Relaxed structures: amorphous SiO2/HfO2 with an oxide layer of 50% Ta and 50% Zr

Each slab has the added oxide between SiO2 below and HfO2 above. Learned potentials melted, quenched and relaxed it. DFT then relaxed only its middle, for up to 12 steps.

A slab (Hf24O114Si24Ta4Zr4), relaxed in r2SCAN:
170
Lattice="10.5 0 0 0 10.5 0 0 0 30" pbc="T T F"
O 9.397 2.346 5.458
O 0.727 4.237 5.492
O 8.346 4.826 5.465
O 1.41 1.772 5.928
Si 9.644 3.925 5.86
O 10.32 10.194 5.949
O 3.377 3.662 6.136
O 6.551 6.678 6.072
Si 10.37 1.303 6.245
Si 1.814 3.294 6.338
O 2.364 9.515 6.453
Si 7.235 5.285 6.582
O 6.019 4.172 6.727
O 4.699 8.564 6.677
Si 0.819 9.331 6.904
O 4.219 6.012 6.997
Si 4.443 4.417 7.12
Si 5.361 7.169 7.064
O 0.429 7.787 7.232
O 9.6 4.135 7.447
Si 3.451 9.07 7.581
O 9.992 1.498 7.826
O 1.483 3.366 7.937
O 7.773 5.666 8.091
O 2.749 7.837 8.419
O 0.869 9.965 8.404
O 4.112 3.984 8.644
Si 0.24 4.218 8.566
Si 1.226 7.245 8.581
O 5.928 7.349 8.592
O 4.053 10.207 8.584
O 0.948 5.666 8.677
Si 10.428 0.563 9.079
Si 7.315 6.798 9.168
O 8.151 8.191 9.321
O 6.487 10.269 9.75
O 9.13 0.041 9.87
O 9.958 3.771 9.915
O 0.962 7.958 10.015
Si 4.87 10.164 9.985
O 0.952 1.277 10.093
Si 4.017 3.992 10.243
Si 7.884 9.558 10.168
O 7.218 6.054 10.634
O 2.661 3.189 10.712
O 4.604 8.741 10.729
O 3.809 5.513 10.766
O 5.438 3.503 10.862
O 9.581 6.774 10.941
O 4.345 0.831 10.961
Si 1.569 2.134 11.297
O 7.918 2.613 11.439
Si 9.398 3.358 11.398
Si 0.525 7.276 11.388
O 1.389 5.946 11.73
Si 8.425 6.054 11.721
O 7.849 9.224 11.773
O 0.21 2.669 12.059
Si 6.427 3.059 12.069
Si 2.962 5.869 12.093
O 9.066 4.688 12.266
Si 4.463 8.492 12.314
O 2.363 1.295 12.452
Si 4.055 0.961 12.632
O 3.348 7.365 12.617
O 0.489 8.217 12.681
O 5.506 1.897 12.849
O 5.844 7.963 12.941
O 4.116 9.875 13.038
O 8.128 6.89 13.069
Si 7.381 8.358 13.058
O 3.184 4.744 13.205
O 6.691 4.104 13.281
O 3.795 1.413 14.335
O 10.17 0.487 14.392
O 7.764 9.117 14.434
Hf 1.089 7.979 14.54
O 7.237 1.373 14.6
Zr 1.759 0.922 14.775
O 1.359 3.127 14.774
Ta 2.574 4.523 15.05
Zr 7.681 4.832 14.998
O 2.069 6.392 14.989
O 2.006 9.513 15.098
Ta 5.479 2.242 15.178
Ta 8.572 0.331 15.301
O 6.836 6.737 15.339
O 9.4 3.961 15.375
O 4.176 3.72 15.509
O 9.895 7.941 15.556
O 6.595 3.593 15.974
Ta 8.122 7.739 16.228
O 5.331 1.112 16.585
Zr 0.162 3.191 16.646
O 1.563 1.344 16.654
O 9.117 1.516 16.671
O 1.738 4.642 16.844
O 8.64 6.108 16.847
O 8.102 9.651 16.889
O 7.124 7.382 18.329
O 10.299 4.453 18.356
O 0.162 9.935 18.436
O 3.515 9.96 18.404
O 0.116 2.003 18.547
O 3.522 1.992 18.539
O 3.741 4.683 18.538
O 3.559 7.141 18.454
Hf 8.976 0.684 18.614
Hf 5.129 0.776 18.608
O 7.081 1.593 18.645
O 7.062 4.671 18.57
O 0.137 7.025 18.564
Hf 1.845 0.629 18.709
Hf 1.912 5.81 18.651
Hf 8.839 5.769 18.847
Zr 5.353 5.77 18.894
O 5.542 9.617 19.786
Hf 0.14 8.476 19.94
Hf 3.562 8.507 19.91
O 8.69 9.583 19.896
Hf 7.086 3.152 20.02
Hf 3.58 3.287 20.05
Hf 0.043 3.26 20.099
O 1.776 4.403 20.099
Hf 7.104 8.429 20.091
O 1.853 9.614 20.224
O 5.27 1.847 20.435
O 8.901 1.792 20.439
O 8.801 4.331 20.366
O 5.373 4.364 20.38
O 1.885 7.099 20.439
O 1.816 1.84 20.469
O 5.365 7.1 20.457
O 8.808 7.076 20.476
O 0.082 2.967 22.129
O 3.588 2.964 22.127
O 7.088 2.965 22.128
O 0.081 8.219 22.141
O 3.587 8.215 22.139
O 7.089 8.217 22.14
O 0.089 0.439 22.328
O 3.59 0.437 22.324
O 7.091 0.437 22.328
O 0.09 5.692 22.335
O 3.59 5.69 22.331
O 7.092 5.691 22.332
Hf 1.84 1.553 22.61
Hf 5.341 1.552 22.61
Hf 8.839 1.555 22.613
Hf 1.84 6.805 22.624
Hf 5.342 6.804 22.624
Hf 8.84 6.808 22.627
Hf 0.09 4.216 23.716
Hf 3.59 4.215 23.713
Hf 7.091 4.214 23.715
Hf 0.089 9.472 23.723
Hf 3.59 9.47 23.719
Hf 7.09 9.47 23.722
O 1.841 0.117 24.141
O 5.339 0.117 24.142
O 8.84 0.119 24.144
O 1.839 2.922 24.081
O 5.34 2.921 24.082
O 8.838 2.922 24.088
O 1.843 5.362 24.147
O 5.34 5.361 24.146
O 8.842 5.363 24.148
O 1.837 8.176 24.094
O 5.339 8.175 24.096
O 8.837 8.176 24.102

A slab (Hf24O114Si24Ta4Zr4), relaxed in r2SCAN:
170
Lattice="10.5 0 0 0 10.5 0 0 0 30" pbc="T T F"
O 6.332 1.3 5.449
O 9.19 0.723 5.469
O 3.861 0.31 5.612
O 1.359 10.039 5.695
O 3.289 8.157 5.876
O 3.444 5.372 6.028
Si 7.74 1.018 6.223
Si 10.483 0.13 6.341
Si 4.929 1.329 6.302
Si 2.856 9.693 6.258
O 4.402 2.863 6.383
Si 3.821 6.833 6.655
O 5.456 6.79 6.672
O 7.414 4.981 6.942
O 1.947 3.514 7.028
Si 3.469 4.04 6.978
O 8.003 7.577 7.038
O 7.447 10.14 7.005
O 0.426 1.409 7.211
O 7.867 2.301 7.21
O 9.841 3.925 7.176
O 9.927 9.384 7.214
Si 6.879 6.454 7.367
Si 0.567 2.962 7.602
Si 8.284 3.799 7.637
Si 8.409 9.022 7.643
O 5.157 0.792 7.836
O 3.045 9.826 7.888
O 3.082 6.84 8.133
O 3.98 4.497 8.483
O 5.314 8.679 8.656
Si 4.472 10.071 8.662
O 6.716 6.516 8.986
O 0.556 2.949 9.22
O 8.104 3.951 9.229
O 8.279 9.181 9.235
Si 3.499 5.823 9.351
Si 5.797 7.575 9.777
O 4.086 10.317 10.168
O 4.564 6.65 10.279
O 2.401 5.38 10.442
O 6.375 2.345 10.586
Si 7.716 3.281 10.623
Si 0.145 2.764 10.776
Si 8.203 8.838 10.804
O 3.559 2.324 10.993
O 9.049 2.457 11.047
O 6.714 8.184 10.99
O 1.469 9.189 11.026
O 9.495 7.925 11.131
Zr 2.617 0.43 11.35
O 0.946 1.521 11.398
Si 5.042 2.248 11.542
O 0.423 4.165 11.563
O 7.406 4.501 11.662
Si 1.573 5.262 11.826
Si 0.462 8.234 11.792
O 8.348 10.082 11.873
O 0.979 6.736 12.177
O 4.989 0.769 12.32
O 5.351 3.29 12.763
Si 6.57 4.328 13.031
O 2.325 4.839 13.232
O 0.124 8.918 13.28
O 2.489 10.453 13.338
Si 8.46 0.026 13.416
O 5.892 5.64 13.662
Si 5.558 0.482 13.783
O 7.151 0.923 13.777
O 9.76 0.873 13.981
O 5.602 9.358 14.077
O 7.588 3.756 14.165
O 8.21 9.177 14.438
Ta 1.122 0.247 14.513
O 0.396 3.619 14.754
O 4.767 1.225 14.946
O 8.761 6.374 15.017
Zr 10.155 7.876 14.98
Ta 1.834 4.878 15.095
Zr 9.057 3.128 15.236
Si 6.719 8.934 15.155
Zr 5.256 5.676 15.513
O 3.406 6.016 15.468
O 0.836 6.358 15.457
O 2.057 1.355 15.661
O 0.915 9.364 15.709
O 6.517 7.477 15.816
O 4.978 3.788 16.248
O 8.362 1.543 16.297
Hf 3.824 2.147 16.403
O 6.526 9.951 16.424
O 2.385 3.799 16.674
O 8.978 4.416 16.777
Ta 8.142 6.421 16.772
O 9.18 8.162 16.811
Si 7.134 0.86 17.032
O 6.524 5.433 17.244
O 5.867 1.766 17.468
O 7.697 0.164 18.416
O 3.755 2.534 18.449
Hf 5.739 3.812 18.37
O 4.018 10.365 18.445
O 0.793 5.161 18.523
O 8.899 6.079 18.505
O 0.632 10.369 18.524
O 0.628 2.717 18.639
O 3.986 4.996 18.595
O 4.128 7.864 18.611
O 7.419 8.011 18.586
O 0.691 7.919 18.653
O 7.668 3.118 18.789
Hf 9.477 9.119 18.762
Ta 2.301 3.997 18.89
Hf 9.503 4.049 18.858
Hf 5.748 9.152 18.901
Hf 2.338 9.197 18.973
O 6.066 5.397 19.893
Hf 0.54 1.256 20.064
Hf 4.116 1.265 20.056
Hf 7.618 1.48 20.09
Hf 0.582 6.516 20.099
Hf 4.193 6.458 20.061
Hf 7.682 6.584 20.121
O 9.296 0.146 20.234
O 5.878 0.131 20.255
O 2.351 0.166 20.374
O 5.716 2.671 20.381
O 2.366 5.377 20.354
O 9.391 2.631 20.535
O 2.389 2.763 20.488
O 9.373 7.961 20.491
O 9.418 5.275 20.568
O 2.399 7.919 20.555
O 5.83 7.908 20.562
O 0.617 1.551 22.192
O 4.113 1.552 22.194
O 7.616 1.551 22.193
O 0.617 6.802 22.196
O 4.114 6.801 22.197
O 7.613 6.803 22.197
O 0.614 4.073 22.385
O 4.115 4.073 22.39
O 7.615 4.073 22.388
O 0.615 9.323 22.387
O 4.118 9.325 22.386
O 7.614 9.323 22.391
Hf 2.364 2.955 22.678
Hf 5.864 2.956 22.678
Hf 9.365 2.955 22.677
Hf 2.366 8.206 22.68
Hf 5.864 8.204 22.683
Hf 9.365 8.205 22.682
Hf 0.616 0.29 23.774
Hf 4.116 0.29 23.775
Hf 7.616 0.289 23.776
Hf 0.615 5.539 23.775
Hf 4.114 5.539 23.779
Hf 7.615 5.539 23.776
O 5.866 1.573 24.145
O 9.365 1.575 24.146
O 2.364 1.579 24.15
O 2.362 4.388 24.204
O 5.866 4.384 24.207
O 9.365 4.386 24.205
O 2.365 6.83 24.153
O 5.862 6.824 24.153
O 9.365 6.826 24.151
O 2.366 9.639 24.203
O 5.864 9.633 24.212
O 9.366 9.636 24.208

A slab (Hf24O114Si24Ta4Zr4), relaxed in r2SCAN:
170
Lattice="10.5 0 0 0 10.5 0 0 0 29" pbc="T T F"
O 3.067 4.83 5.034
O 4.667 7.1 5.102
O 5.625 4.54 5.153
O 2.52 8.545 5.229
O 5.421 1.825 5.414
O 1.335 2.779 5.443
Si 4.436 5.567 5.548
O 4.965 9.688 5.546
O 0.708 10.421 5.486
O 0.04 7.7 5.563
O 9.241 5.176 5.674
Si 4.02 8.399 5.838
O 3.071 0.876 5.935
O 7.597 3.036 5.912
Si 1.106 8.886 5.946
Si 1.522 1.25 6.049
Si 5.995 3.208 6.018
Si 2.011 4.146 6.075
Si 4.64 0.647 6.18
Si 10.241 6.297 6.341
O 1.077 5.396 6.529
Si 8.636 4.002 6.643
O 4.352 5.691 7.168
O 9.753 3.099 7.384
O 2.792 3.655 7.429
O 5.402 3.393 7.543
O 3.855 8.33 7.468
O 1.115 1.322 7.594
O 1.316 8.785 7.573
O 5.012 0.699 7.764
O 7.817 4.798 7.8
O 9.558 6.74 7.761
Si 4.153 4.334 8.027
Si 10.461 2.067 8.402
Si 2.661 8.774 8.49
Si 8.626 5.834 8.729
O 9.313 1.091 9
O 2.944 10.208 9.128
Si 4.244 0.655 9.177
O 4.301 4.545 9.614
O 3.711 2.085 9.655
O 0.589 2.908 9.66
O 9.641 5.03 9.692
O 2.531 7.646 9.67
O 7.689 6.639 9.777
O 5.261 0.156 10.277
Si 9.026 1.152 10.592
Si 4.22 3.259 10.626
Si 10.114 3.816 10.591
O 7.772 0.288 10.985
O 8.882 2.749 11.029
O 6.447 8.541 10.969
O 10.396 0.626 11.282
Si 7.422 7.297 11.256
Si 2.403 7.572 11.29
Si 6.353 10.102 11.291
O 5.535 2.884 11.491
O 3.016 3.596 11.663
O 0.844 7.771 11.658
O 8.8 7.926 11.873
O 3.271 8.785 11.884
O 2.839 6.192 12.037
O 0.016 4.307 12.056
O 6.733 6.383 12.374
Si 10.162 8.114 12.677
Si 0.515 0.472 12.752
Si 3.154 4.789 12.763
O 5.807 10.404 12.788
O 2.127 0.592 12.903
O 7.864 1.806 13.29
O 4.712 4.771 13.298
O 10.409 9.593 13.316
Zr 3.903 9.936 13.302
Zr 9.303 3.43 13.448
Zr 5.779 2.888 13.495
O 0.195 1.813 13.658
O 4.118 1.825 13.932
O 2.316 4.226 14.021
O 10.203 7.19 14.017
O 7.486 4.282 14.086
Hf 5.973 6.245 14.247
O 4.679 7.953 14.157
Hf 2.216 2.282 14.34
Si 7.888 1.308 14.846
O 10.318 4.541 14.775
O 7.446 7.325 14.999
O 3.054 9.658 15.113
O 8.277 10.318 15.215
O 6.466 1.944 15.352
O 8.842 2.462 15.551
Ta 10.205 6.193 15.577
O 5.705 4.359 15.701
Ta 4.173 8.434 16.012
O 1.988 1.906 16.22
Ta 7.316 3.723 16.241
O 5.024 6.648 16.217
O 1.401 6.443 16.297
Hf 7.703 8.762 16.297
O 5.697 9.328 16.37
O 8.62 5.236 16.511
O 9.393 7.556 16.937
O 7.377 2.559 17.835
O 3.457 7.739 17.805
Hf 1.637 1.134 17.985
O 7.033 7.5 18.017
O 7.584 10.086 17.988
O 3.209 10.386 17.964
O 10.355 2.453 18.094
O 6.897 5.002 18.116
O 10.47 10.383 18.07
O 3.507 5.066 18.154
O 10.463 5.417 18.277
Hf 1.876 6.278 18.264
Zr 5.19 6.341 18.251
Ta 8.574 6.254 18.342
Hf 8.8 1.199 18.498
O 1.977 2.609 19.36
O 1.562 7.87 19.424
Hf 3.504 9.228 19.5
O 5.18 2.607 19.572
Hf 0.013 3.775 19.589
O 5.167 7.844 19.617
O 8.952 7.759 19.565
Hf 6.89 9.072 19.595
Hf 6.883 3.586 19.659
Hf 3.601 3.74 19.705
Hf 0.01 9.128 19.668
O 8.707 2.569 20.013
O 8.676 5.118 19.985
O 1.738 5.081 20.075
O 5.282 5.129 20.099
O 5.288 10.262 20.067
O 1.714 10.367 20.109
O 8.757 10.37 20.14
O 3.494 3.954 21.739
O 6.994 3.955 21.738
O 10.497 3.956 21.738
O 3.494 9.204 21.737
O 6.996 9.205 21.735
O 10.496 9.206 21.736
O 3.496 1.232 21.932
O 6.995 1.232 21.93
O 10.497 1.233 21.931
O 3.496 6.481 21.934
O 6.997 6.481 21.93
O 10.497 6.482 21.932
Hf 1.745 0.119 22.221
Hf 5.245 0.119 22.22
Hf 8.746 0.119 22.22
Hf 1.745 5.368 22.223
Hf 5.246 5.368 22.223
Hf 8.746 5.368 22.222
Hf 3.496 2.703 23.322
Hf 6.996 2.704 23.321
Hf 10.497 2.704 23.321
Hf 3.497 7.954 23.322
Hf 6.997 7.954 23.319
Hf 10.496 7.955 23.321
O 1.747 1.557 23.745
O 5.246 1.558 23.745
O 8.745 1.557 23.744
O 1.743 3.999 23.698
O 5.245 4 23.697
O 8.746 3.997 23.694
O 1.746 6.808 23.747
O 5.247 6.809 23.745
O 8.746 6.807 23.746
O 1.744 9.249 23.695
O 5.247 9.249 23.694
O 8.744 9.248 23.692

A slab (Hf24O114Si24Ta4Zr4), relaxed in r2SCAN:
170
Lattice="10.5 0 0 0 10.5 0 0 0 29" pbc="T T F"
O 4.816 9.271 5.038
O 5.303 1.534 5.164
O 7.318 10.379 5.249
O 2.946 6.941 5.261
O 1.127 8.597 5.352
O 5.71 4.229 5.465
Si 5.718 0.02 5.611
O 1.994 0.681 5.681
O 5.503 6.865 5.746
O 0.053 6.23 5.828
Si 4.252 7.87 5.753
Si 1.434 7.113 5.947
Si 5.011 2.874 6.046
O 3.381 3.003 6.012
O 7.854 5.862 5.963
O 9.991 10.393 5.955
O 0.699 2.908 6.121
O 8.59 2.023 6.238
Si 1.025 9.971 6.18
Si 8.499 0.38 6.261
Si 6.28 5.552 6.252
Si 2.096 2.129 6.437
Si 9.253 5.872 6.796
Si 9.8 2.844 6.968
O 5.594 0.103 7.234
O 3.852 8.416 7.22
O 9.397 4.352 7.334
O 5.571 2.79 7.59
O 1.685 7.072 7.566
O 1.512 9.627 7.71
O 8.112 10.235 7.704
O 6.005 5.307 7.853
O 2.183 1.842 8.042
O 9.069 6.907 8.059
Si 2.499 8.381 8.102
O 10.091 1.973 8.305
Si 6.66 10.375 8.416
Si 5.738 3.947 8.729
Si 1.03 2.254 9.098
O 6.19 8.981 9.135
O 1.408 3.839 9.322
O 4.195 4.192 9.285
O 6.879 0.968 9.597
Si 9.307 6.996 9.706
O 2.776 8.27 9.662
O 6.72 3.718 9.955
Si 2.793 4.291 10.093
O 0.327 7.435 10.11
O 8.249 8.082 10.345
O 1.19 1.468 10.498
O 9.102 5.564 10.464
O 2.513 5.816 10.571
Si 1.869 7.295 10.597
Si 6.659 8.412 10.581
Si 6.976 0.783 11.188
O 2.916 3.272 11.337
O 5.945 7.213 11.341
O 6.237 9.818 11.52
Si 6.444 3.648 11.565
Si 2.217 1.862 11.735
O 8.393 0.603 11.932
O 3.413 0.743 11.856
O 6.196 2.037 11.877
Si 9.09 5.144 12.047
O 5.221 4.543 12.066
O 2.116 7.877 12.073
O 7.784 4.192 12.272
O 10.321 4.316 12.648
O 8.973 6.553 12.865
Zr 5.142 6.293 12.995
O 1.459 2.049 13.124
Zr 4.583 10.388 13.152
O 4.525 8.349 13.428
Si 8.382 0.081 13.497
O 8.895 9.049 13.6
O 3.323 6.116 13.878
Ta 2.473 7.974 13.934
O 6.808 0.156 14.04
Si 9.471 7.586 14.002
O 2.688 9.873 14.144
O 0.596 7.685 14.184
O 9.433 1.015 14.294
Zr 0.29 3.243 14.298
O 6.203 5.46 14.566
O 4.48 1.11 14.786
O 1.257 4.797 15.308
O 8.873 7.115 15.42
O 9.141 3.504 15.48
O 1.111 1.859 15.712
Hf 2.653 0.596 15.875
O 3.966 4.034 15.919
O 2.979 7.548 15.867
Hf 6.079 0.435 16.006
Ta 5.755 4.572 16.119
Ta 2.759 5.558 16.067
Zr 10.067 0.479 16.192
O 6.51 2.751 16.234
O 1.165 9.784 16.308
O 8.088 0.034 16.458
O 6.379 8.858 16.535
O 4.241 9.922 16.574
O 4.897 6.255 16.839
Hf 8.349 3.226 17.215
Hf 9.47 6.617 17.209
Ta 4.669 8.158 17.219
O 0.563 7.519 17.514
O 9.743 1.837 17.63
O 6.886 4.891 17.704
O 9.63 4.725 17.885
O 2.433 5.487 17.852
O 2.445 0.711 17.988
O 6.256 0.623 18.052
Hf 7.642 9.424 18.21
O 9.771 9.888 18.275
O 8.191 7.462 18.434
O 3.223 8.195 18.472
Hf 1.313 9.185 18.498
O 5.825 8.116 18.842
O 4.338 2.729 19.371
O 8.363 2.731 19.436
Hf 6.419 6.24 19.46
Hf 9.729 1.071 19.573
Hf 5.834 1.524 19.748
Hf 2.632 1.682 19.691
Hf 2.532 6.528 19.668
O 0.692 2.643 19.751
Hf 9.846 4.22 19.803
O 7.9 0.054 20.032
O 4.562 5.737 20.02
O 1.266 7.969 20.003
O 1.048 0.135 20.11
O 4.386 0.301 20.191
O 1.013 5.255 20.197
O 8.028 5.279 20.209
O 2.742 1.367 21.795
O 6.238 1.363 21.797
O 9.743 1.362 21.802
O 2.744 6.616 21.803
O 6.24 6.613 21.806
O 9.739 6.612 21.806
O 2.737 4.09 21.998
O 6.238 4.088 21.997
O 9.743 4.085 21.997
O 2.738 9.341 22.001
O 6.241 9.335 21.996
O 9.74 9.337 21.992
Hf 0.99 5.201 22.29
Hf 4.489 5.203 22.291
Hf 7.992 5.202 22.288
Hf 0.989 10.453 22.282
Hf 4.491 10.45 22.284
Hf 7.989 10.451 22.283
Hf 2.739 2.613 23.383
Hf 6.238 2.615 23.381
Hf 9.74 2.616 23.384
Hf 2.739 7.866 23.387
Hf 6.241 7.864 23.388
Hf 9.74 7.869 23.385
O 0.997 1.32 23.756
O 4.491 1.32 23.755
O 7.983 1.323 23.753
O 0.988 3.76 23.816
O 4.486 3.76 23.811
O 7.991 3.762 23.808
O 0.996 6.573 23.759
O 4.49 6.57 23.765
O 7.992 6.572 23.761
O 0.986 9.013 23.81
O 4.491 9.01 23.809
O 7.991 9.014 23.809

A slab (Hf24O114Si24Ta4Zr4), relaxed in r2SCAN:
170
Lattice="10.5 0 0 0 10.5 0 0 0 29" pbc="T T F"
O 3.835 1.949 5.091
O 5.42 7.312 5.09
O 4.566 9.791 5.173
O 4.214 4.76 5.338
O 7.179 9.641 5.251
O 2.009 0.063 5.524
O 2.869 7.014 5.629
O 0.617 8.298 5.581
O 9.753 10.49 5.583
Si 3.579 0.453 5.734
O 0.619 5.64 5.717
Si 5.799 8.831 5.656
Si 4.319 6.324 5.833
O 7.817 1.751 5.94
Si 3.627 3.347 5.937
Si 8.202 0.136 6.063
O 2.006 3.444 6.115
Si 0.658 9.84 6.079
O 9.778 3.491 6.225
Si 1.352 7.005 6.177
Si 0.667 4.243 6.547
Si 8.435 2.931 6.925
O 5.976 8.555 7.249
O 3.978 0.544 7.312
O 4.425 3.103 7.333
O 7.401 4.099 7.448
O 4.625 6.351 7.436
O 0.725 9.852 7.688
O 8.092 10.269 7.658
O 1.272 7.04 7.811
O 0.771 4.534 8.146
Si 4.677 1.736 8.171
O 8.822 2.155 8.292
Si 5.634 7.336 8.262
O 6.238 1.427 8.495
Si 7.788 0.97 8.706
O 6.863 6.361 8.712
Si 6.844 4.722 8.894
Si 0.628 6.003 8.864
O 9.592 6.456 9.13
Si 1.309 10.253 9.187
O 1.605 1.374 9.336
O 4.747 7.827 9.5
O 5.45 4.195 9.564
O 4.164 1.544 9.652
O 2.696 9.483 9.657
O 7.921 4.692 10.108
O 8.127 0.503 10.195
O 0.095 9.973 10.249
Si 2.775 1.914 10.348
O 1.35 6.069 10.313
Si 8.621 6.14 10.408
Si 3.956 8.83 10.502
O 3.02 3.498 10.621
O 7.742 7.457 10.833
Si 4.527 4.123 10.946
Si 9.411 0.121 11.141
O 5.373 9.605 11.071
O 4.269 5.562 11.594
O 2.741 1.01 11.673
O 9.581 5.782 11.669
Si 0.642 6.132 11.773
O 3.411 8.165 11.864
Ta 6.81 8.714 11.95
O 5.289 3.206 12.057
O 8.638 9.554 12.143
O 9.72 1.212 12.275
O 0.703 7.613 12.452
O 1.34 5.11 12.793
O 6.002 7.337 12.814
Zr 4.079 6.785 13.144
Si 2.862 1.266 13.26
O 7.049 1.815 13.464
Si 5.6 2.526 13.508
O 2.164 2.706 13.483
O 4.415 1.405 13.738
Zr 8.497 0.553 13.846
O 6.875 9.559 13.777
O 1.972 0.102 13.927
Si 2.035 4.224 13.931
O 3.474 4.915 14.17
Ta 0.739 8.042 14.288
O 10.08 9.594 14.446
O 2.556 7.425 14.523
O 5.659 3.584 14.749
O 10.01 1.728 15.111
O 10.214 6.78 15.165
O 4.954 6.949 15.151
O 1.162 4.212 15.287
Ta 0.841 0.29 15.582
Zr 6.378 9.055 15.716
Zr 4.856 5.09 15.806
O 7.75 0.165 15.921
O 1.454 8.93 15.95
O 7.572 7.436 16.052
O 4.463 9.369 16.095
O 2.364 1.164 16.231
Hf 10.217 3.392 16.3
O 8.649 4.676 16.392
Hf 3.222 7.952 16.527
O 3.165 5.687 16.847
Ta 9.079 6.696 16.772
O 0.072 0.168 17.332
O 5.918 5.158 17.57
O 8.93 2.448 17.71
O 0.372 5.369 17.709
O 9.764 8.121 17.767
O 6.607 9.497 17.825
Hf 7.826 0.642 17.902
O 6.481 2.249 17.934
O 0.956 2.713 17.859
Hf 2.413 0.926 18.196
Hf 7.614 4.056 18.191
Hf 2.271 4.449 18.235
O 4.403 7.711 18.325
O 2.149 9.351 18.297
O 3.521 2.787 18.406
O 8.367 6.043 18.543
Hf 0.297 9.324 19.094
O 4.108 0.431 19.157
Hf 5.21 5.997 19.345
Hf 5.334 9.259 19.344
O 9.186 0.414 19.396
Hf 5.18 2.194 19.459
Hf 10.169 2.261 19.474
O 3.439 5.299 19.507
Hf 10.129 5.735 19.571
O 8.969 3.919 19.738
O 6.469 0.585 19.919
O 1.196 0.792 19.87
O 6.207 4.09 19.869
O 0.707 7.487 19.92
O 1.032 4.161 19.954
O 6.313 7.602 20.014
O 10.406 2.338 21.586
O 5.152 2.354 21.585
O 5.155 5.844 21.585
O 10.41 5.841 21.587
O 5.154 9.342 21.578
O 10.403 9.347 21.581
O 2.43 2.348 21.785
O 7.68 2.348 21.78
O 2.433 5.845 21.781
O 7.685 5.842 21.774
O 2.43 9.347 21.773
O 7.677 9.343 21.784
Hf 1.315 0.596 22.067
Hf 6.568 0.596 22.067
Hf 1.317 4.096 22.072
Hf 6.564 4.096 22.07
Hf 1.318 7.596 22.065
Hf 6.567 7.591 22.066
Hf 3.901 2.347 23.171
Hf 9.152 2.343 23.168
Hf 3.903 5.846 23.17
Hf 9.151 5.842 23.168
Hf 3.901 9.345 23.161
Hf 9.154 9.343 23.166
O 5.194 0.597 23.533
O 10.445 0.591 23.54
O 5.195 4.099 23.545
O 10.444 4.091 23.542
O 5.195 7.596 23.537
O 10.445 7.598 23.534
O 2.754 0.594 23.592
O 8.005 0.597 23.594
O 2.754 4.099 23.602
O 8.003 4.096 23.596
O 2.754 7.6 23.591
O 8.005 7.589 23.594
